Relaxed crystal structures

AsSeS (P21/c), relaxed in r2SCAN+D4:
{"group": "P2_1/c", "cell": {"a": 5.599, "b": 4.067, "c": 15.212, "beta": 118.9}, "sites": [["As", "4e", 0.1015, 0.2844, 0.1787], ["S", "4e", 0.2808, 0.9239, 0.3155], ["Se", "4e", 0.8605, 0.9156, 0.0359]]}

Au2TeS (Cm), relaxed in r2SCAN+D4:
{"group": "Cm", "cell": {"a": 8.521, "b": 3.748, "c": 6.433, "beta": 105.73}, "sites": [["Au", "2a", 0, 0, 0], ["Au", "2a", 0.5001, 0, 0.5337], ["Te", "2a", 0.6676, 0, 0.254], ["S", "2a", 0.3555, 0, 0.7922]]}

Bi3AsS3 (P21/m), relaxed in r2SCAN+D4:
{"group": "P2_1/m", "cell": {"a": 8.194, "b": 4.124, "c": 11.498, "beta": 100.12}, "sites": [["Bi", "2e", 0.0954, 0.25, 0.3531], ["Bi", "2e", 0.604, 0.25, 0.3515], ["Bi", "2e", 0.7263, 0.25, 0.8992], ["As", "2e", 0.6645, 0.25, 0.6452], ["S", "2e", 0.0468, 0.25, 0.1234], ["S", "2e", 0.1682, 0.25, 0.6279], ["S", "2e", 0.5216, 0.25, 0.1258]]}

Bi3AsS3 (R3m), relaxed in r2SCAN+D4:
{"group": "R3m", "cell": {"a": 12.659, "c": 4.278}, "sites": [["Bi", "9b", 0.1009, 0.8991, 0], ["As", "3a", 0, 0, 0.5953], ["S", "9b", 0.1885, 0.8115, 0.5877]]}

Pt2S3 (Cmmm), relaxed in r2SCAN+D4:
{"group": "Cmmm", "cell": {"a": 11.732, "b": 8.728, "c": 3.578}, "sites": [["Pt", "4f", 0.25, 0.25, 0.5], ["Pt", "2a", 0, 0, 0], ["Pt", "2b", 0.5, 0, 0], ["S", "4h", 0.3617, 0, 0.5], ["S", "8p", 0.1275, 0.1968, 0]]}

Cu3TaSe3S (R3m), relaxed in r2SCAN+D4:
{"group": "R3m", "cell": {"a": 7.841, "c": 9.816}, "sites": [["Cu", "9b", 0.1638, 0.8362, 0], ["Ta", "3a", 0, 0, 0.1704], ["Se", "9b", 0.1701, 0.8299, 0.2507], ["S", "3a", 0, 0, 0.935]]}
